Relaxed point defects in Cd2GeSiAs4 (I-4)

Each is one defect in a periodic cell, named by the atoms that it adds and removes. Nearby atoms may have rearranged, and its site needn't be the most stable one. Unless it was free, the lattice is the bulk crystal's, which may come from another functional.

One interstitial H atom (As24Cd12Ge6HSi6, charge +1), loosely relaxed in r2SCAN+rVV10:
49
Lattice="2.9637 -8.8912 -5.5304 2.9637 8.8912 -5.5304 8.8912 -2.9637 5.5304" pbc="T T T"
Cd 5.921 -2.952 -8.323
As 4.425 -4.648 -6.978
As 7.448 -1.276 -6.974
As 4.391 1.282 -7.014
Ge 5.91 -5.934 -5.552
Cd 8.844 -3.003 -5.58
Ge 5.841 -0.063 -5.626
As 10.644 -1.612 -4.259
As 7.025 1.65 -4.266
As 13.163 -4.438 -4.177
As 4.627 4.463 -4.17
As 4.635 -7.44 -4.131
As 7.211 -4.437 -4.135
As 4.626 -1.539 -4.127
H 7.491 0.639 -3.272
Si 5.925 -8.886 -2.803
Cd 2.996 -5.898 -2.771
Cd 8.904 -5.932 -2.785
Si 5.946 -2.982 -2.807
Si 11.883 -3.01 -2.838
Cd 2.968 0.028 -2.812
Si 5.836 3.046 -2.753
Cd 9.3 -0.263 -2.554
As 10.452 -10.17 -1.453
As 10.424 -4.247 -1.455
As 1.487 -1.676 -1.455
As 7.385 4.26 -1.471
As 7.4 -7.635 -1.442
As 4.532 -4.254 -1.396
As 7.383 -1.676 -1.442
As 4.468 1.687 -1.425
As 10.441 1.749 -1.441
Ge 8.943 -8.893 -0.052
Cd 6.046 -5.943 0.002
Cd 11.854 -5.949 -0.038
Ge 8.914 -2.965 -0.042
Ge 2.996 -2.945 -0.039
Cd 0.03 -0.009 -0.036
Cd 5.943 0.016 -0.021
Cd 11.87 0.017 -0.036
Ge 8.867 2.963 -0.038
As 10.187 -7.381 1.399
As 7.638 -4.443 1.414
As 4.253 -1.425 1.385
As 10.191 -1.432 1.362
As 7.616 1.449 1.388
Si 8.933 -5.905 2.717
Cd 5.936 -2.918 2.733
Si 8.915 0.003 2.716

One interstitial H atom (As24Cd12Ge6HSi6, charge -1), loosely relaxed in r2SCAN+rVV10:
49
Lattice="2.9637 -8.8912 -5.5304 2.9637 8.8912 -5.5304 8.8912 -2.9637 5.5304" pbc="T T T"
Cd 5.903 -2.94 -8.301
Si 8.9 -0.001 -8.278
Cd 5.924 3.004 -8.248
As 4.438 -4.643 -6.899
As 7.486 -1.333 -6.945
As 4.447 1.268 -6.931
Cd 9.013 -3.07 -5.624
Cd 2.986 -8.852 -5.514
Ge 5.943 -5.903 -5.455
Cd 3.028 -2.91 -5.486
Ge 6.008 -0.018 -5.546
As 7.291 1.506 -4.169
As 4.599 4.499 -4.185
As 4.643 -7.416 -4.056
As 7.234 -4.35 -4.088
As 13.14 -4.39 -4.136
As 10.59 -1.527 -4.141
As 4.677 -1.441 -4.055
H 4.542 1.749 -3.962
Si 5.495 2.577 -3.132
Cd 8.911 -5.894 -2.759
Si 11.887 -2.949 -2.776
Cd 8.928 -0.007 -2.791
Si 5.954 -2.919 -2.742
Cd 2.965 0.062 -2.654
Cd 8.798 5.838 -2.62
As 7.232 4.032 -1.566
As 10.379 1.724 -1.451
As 10.41 -10.171 -1.432
As 7.398 -7.596 -1.406
As 4.511 -4.206 -1.391
As 10.444 -4.219 -1.394
As 1.444 -1.677 -1.402
As 7.415 -1.648 -1.383
As 4.478 1.631 -1.208
Cd 11.857 0.058 -0.079
Ge 8.848 3.041 -0.075
Ge 8.923 -8.88 -0.003
Cd 6.002 -5.867 0.021
Ge 2.994 -2.914 0.011
Ge 8.941 -2.923 0.029
Cd 6.024 -0.007 0.134
As 10.195 -7.344 1.416
As 10.229 -1.391 1.433
As 7.641 -4.406 1.462
As 4.283 -1.439 1.466
As 7.685 1.507 1.454
Si 8.893 -5.916 2.76
Si 8.922 0.019 2.779

One interstitial H atom (As24Cd12Ge6HSi6, atomic moments summing to 0.6 μB), loosely relaxed in r2SCAN+rVV10:
49
Lattice="2.9637 -8.8912 -5.5304 2.9637 8.8912 -5.5304 8.8912 -2.9637 5.5304" pbc="T T T"
Cd 5.877 -2.925 -8.283
Si 8.893 0.007 -8.271
Cd 5.919 2.995 -8.256
As 4.433 -4.646 -6.902
As 7.492 -1.342 -6.944
As 4.454 1.263 -6.93
Cd 9.011 -3.072 -5.609
Ge 6.005 -0.037 -5.552
Cd 2.998 2.985 -5.552
Cd 2.985 -8.859 -5.51
Ge 5.934 -5.906 -5.452
Cd 3.023 -2.918 -5.49
As 7.289 1.493 -4.185
As 4.62 4.546 -4.151
As 4.637 -7.423 -4.06
As 7.234 -4.356 -4.098
As 13.131 -4.378 -4.125
As 4.676 -1.453 -4.066
As 10.587 -1.527 -4.14
H 4.555 1.823 -3.955
Si 5.547 2.629 -3.108
Cd 8.904 -5.888 -2.759
Si 11.875 -2.944 -2.765
Cd 8.919 -0.019 -2.78
Si 5.949 -2.931 -2.746
Cd 2.964 0.045 -2.689
Cd 8.841 5.864 -2.652
As 7.265 4.06 -1.581
As 10.405 -10.167 -1.418
As 7.402 -7.599 -1.408
As 4.507 -4.22 -1.402
As 10.442 -4.225 -1.392
As 1.441 -1.665 -1.411
As 7.406 -1.662 -1.383
As 10.397 1.706 -1.425
As 4.469 1.638 -1.239
Ge 8.862 3.043 -0.06
Ge 8.917 -8.876 0.006
Cd 5.997 -5.876 0.004
Ge 3.002 -2.907 -0.018
Ge 8.941 -2.937 0.032
Cd 6.016 -0.026 0.117
As 10.2 -7.35 1.416
As 10.203 -1.388 1.439
As 7.656 1.508 1.439
As 7.631 -4.43 1.456
As 4.269 -1.436 1.464
Si 8.905 -5.928 2.761
Si 8.905 0.025 2.787
